Relaxed structures from a DFT study of a vacancy of Si in SiC (F-43m)

They can include metastable forms and reference structures, such as a clean host or a free molecule. Learned potentials proposed many of the starting structures, and made any amorphous part.

A periodic cell (C128Si127, charge -1, net moment 3 μB), relaxed in r2SCAN:
255
Lattice="-8.7134 8.7134 8.7134 8.7134 -8.7134 8.7134 8.7134 8.7134 -8.7134" pbc="T T T"
Si 8.711 6.535 -6.536
Si 6.535 8.716 -6.536
C 7.623 5.445 -5.446
C 5.446 7.625 -5.446
C 9.799 7.623 -5.449
C 5.449 11.973 -5.437
Si 4.355 4.357 -4.357
Si 8.713 4.356 -4.356
Si 6.534 6.535 -4.356
Si 10.889 6.535 -4.358
Si 4.356 8.714 -4.356
Si 6.535 10.89 -4.354
C 3.267 3.268 -3.267
C 7.622 3.27 -3.264
C 5.445 5.447 -3.267
C 9.8 5.444 -3.269
C 3.269 7.626 -3.269
C 7.624 7.623 -3.267
C 5.447 9.8 -3.264
C 3.267 11.981 -3.267
Si 4.355 2.178 -2.178
Si 8.713 2.178 -2.179
Si 13.07 2.18 -2.177
Si 6.534 4.358 -2.177
Si 10.893 4.357 -2.177
Si 4.353 6.535 -2.177
Si 8.715 6.535 -2.177
Si 2.176 8.713 -2.177
Si 6.535 8.712 -2.177
Si 4.356 10.892 -2.179
Si 2.178 13.07 -2.179
C 3.27 1.086 -1.088
C 7.623 1.089 -1.09
C 1.097 3.259 -1.085
C 5.445 3.268 -1.088
C 9.8 3.266 -1.09
C 14.155 3.264 -1.092
C 3.266 5.446 -1.088
C 7.624 5.447 -1.088
C 11.977 5.443 -1.092
C 1.092 7.627 -1.092
C 5.445 7.623 -1.088
C 3.269 9.804 -1.09
C 1.09 11.983 -1.09
Si -0.001 0.003 0
Si 4.358 -0.001 0
Si 8.711 -0.001 0
Si 13.07 0.003 0
Si 2.18 2.176 0.001
Si 6.534 2.178 0
Si 10.889 2.176 0
Si 4.353 4.357 0
Si 8.715 4.357 0
Si 2.17 6.535 0
Si 6.534 6.535 0
Si 4.353 8.713 0
Si 2.18 10.894 0
Si -0.001 13.067 0
C 3.268 -1.09 1.09
C 7.623 -1.09 1.09
C 11.981 -1.089 1.089
C 16.336 -1.089 1.089
C 1.09 1.088 1.091
C 5.446 1.089 1.09
C 9.799 1.086 1.088
C 14.159 1.091 1.089
C -1.086 3.264 1.093
C 3.269 3.266 1.091
C 7.624 3.268 1.089
C 11.972 3.259 1.085
C 1.092 5.443 1.093
C 5.445 5.447 1.089
C 9.803 5.446 1.089
C 3.266 7.624 1.089
C 7.624 7.623 1.089
C 1.097 9.811 1.085
C 5.445 9.802 1.089
C -1.09 11.979 1.089
C 3.27 11.984 1.088
C 1.088 14.159 1.089
C -0.995 7.719 1.184
Si 4.357 -2.178 2.181
Si 8.712 -2.178 2.181
Si 13.071 -2.178 2.177
Si 2.178 0 2.179
Si 6.535 -0.001 2.181
Si 10.891 0.001 2.178
Si -0.001 2.18 2.178
Si 4.356 2.178 2.179
Si 8.714 2.178 2.178
Si 13.07 2.184 2.178
Si 2.176 4.357 2.178
Si 6.535 4.358 2.177
Si 10.897 4.358 2.178
Si -0.01 6.53 2.169
Si 4.353 6.535 2.178
Si 8.715 6.535 2.178
Si 2.172 8.712 2.178
Si 6.534 8.712 2.177
Si -0.002 10.886 2.178
Si 4.355 10.892 2.178
Si -2.179 13.067 2.178
Si 2.178 13.069 2.178
C 7.623 -3.267 3.269
C 11.983 -3.266 3.265
C 5.446 -1.09 3.269
C 9.803 -1.088 3.266
C -1.088 1.088 3.269
C 3.267 1.089 3.268
C 7.625 1.09 3.266
C 11.981 1.089 3.267
C 1.09 3.266 3.269
C 5.447 3.27 3.265
C 9.802 3.268 3.267
C -1.087 5.443 3.271
C 3.269 5.444 3.269
C 7.624 5.447 3.267
C 11.972 5.45 3.276
C -3.271 7.627 3.271
C 1.097 7.62 3.276
C 5.445 7.623 3.267
C -1.094 9.811 3.276
C 3.267 9.802 3.267
C 7.622 9.8 3.265
C -3.27 11.983 3.269
C 1.088 11.981 3.267
C 5.444 11.98 3.266
C 3.266 14.158 3.266
Si -2.179 6.535 4.349
Si 4.357 -4.356 4.358
Si 8.712 -4.356 4.362
Si 6.534 -2.178 4.365
Si 10.893 -2.178 4.355
Si 0 0 4.357
Si 4.357 -0.001 4.362
Si 8.712 -0.001 4.358
Si 2.178 2.178 4.357
Si 6.535 2.18 4.355
Si 10.892 2.179 4.356
Si -0.001 4.357 4.355
Si 4.356 4.356 4.357
Si 8.714 4.357 4.357
Si 2.18 6.535 4.359
Si 6.534 6.535 4.357
Si 10.889 6.535 4.359
Si -4.357 8.713 4.355
Si -0.002 8.712 4.351
Si 4.355 8.713 4.357
Si -2.179 10.894 4.359
Si 2.177 10.891 4.356
Si 6.534 10.89 4.355
C 5.442 -3.271 5.443
C 9.81 -3.264 5.438
C 3.259 -1.093 5.438
C 7.627 -1.086 5.443
C 1.089 1.089 5.447
C 5.449 1.097 5.438
C 9.803 1.091 5.445
C -1.088 3.266 5.448
C 3.267 3.267 5.447
C 7.625 3.269 5.445
C -3.268 5.446 5.445
C 1.09 5.444 5.448
C 5.446 5.445 5.447
C 9.799 5.447 5.449
C -5.448 7.626 5.448
C -1.09 7.624 5.445
C 3.27 7.623 5.449
C 7.623 7.625 5.447
C -3.27 9.804 5.448
C 1.088 9.802 5.446
C 5.444 9.801 5.445
C 3.266 11.98 5.445
Si 8.712 -6.53 6.536
Si 10.886 -4.356 6.536
Si 6.529 -4.347 6.545
Si 4.366 -2.184 6.545
Si 8.703 -2.173 6.545
Si 2.183 -0.001 6.536
Si 6.54 -0.009 6.545
Si 0 2.178 6.535
Si 4.357 2.173 6.536
Si 8.712 2.177 6.536
Si -2.179 4.357 6.533
Si 2.178 4.356 6.535
Si 6.535 4.354 6.536
Si -4.357 6.535 6.533
Si -0.001 6.535 6.533
Si 4.358 6.535 6.537
Si 8.711 6.535 6.537
Si -6.536 8.714 6.535
Si -2.179 8.713 6.533
Si 2.178 8.713 6.534
Si 6.534 8.716 6.536
C 7.718 -3.362 7.53
C 5.351 -0.994 7.53
C 7.623 -7.623 7.625
C 1.09 -1.09 7.625
C -1.089 1.089 7.625
C 3.259 1.097 7.628
C 7.627 1.092 7.621
C -3.267 3.268 7.624
C 1.086 3.27 7.626
C 5.446 3.266 7.625
C -5.446 5.447 7.624
C -1.091 5.447 7.624
C 3.268 5.445 7.625
C 7.623 5.446 7.625
C -7.625 7.625 7.625
C -3.267 7.623 7.624
C 1.088 7.623 7.624
C 5.446 7.625 7.625
C 3.266 9.801 7.623
Si 6.534 -6.527 8.714
Si 4.366 -4.347 8.708
Si 8.703 -4.347 8.719
Si 2.186 -2.178 8.714
Si 0.002 -0.001 8.714
Si 4.366 -0.009 8.719
Si 8.703 -0.009 8.708
Si -2.179 2.178 8.714
Si 2.176 2.18 8.714
Si 6.534 2.171 8.714
Si -4.356 4.358 8.713
Si -0.002 4.358 8.714
Si 4.357 4.354 8.714
Si -6.536 6.535 8.714
Si -2.179 6.535 8.714
Si 2.178 6.535 8.714
Si 6.534 6.535 8.714
C 3.264 -1.086 9.806
C 1.087 1.09 9.804
C 5.442 1.092 9.806
C -1.091 3.268 9.803
C 3.266 3.269 9.804
C -3.267 5.447 9.803
C 1.088 5.447 9.803
C 5.446 5.446 9.802
C 5.351 -3.362 9.898
Si 6.54 -4.347 10.883
Si 4.366 -2.173 10.883
Si 2.179 -0.001 10.891
Si 6.529 -0.009 10.883
Si -0.001 2.178 10.893
Si 4.357 2.177 10.891
Si -2.179 4.357 10.895
Si 2.178 4.357 10.893
C 1.087 -1.088 11.982
C 3.266 1.09 11.983
C 1.088 3.268 11.981
Si 4.357 -4.356 13.065
Si -0.001 0.001 13.07
Si 2.177 2.179 13.071
C 1.088 1.089 14.16
C -1.094 3.259 14.151
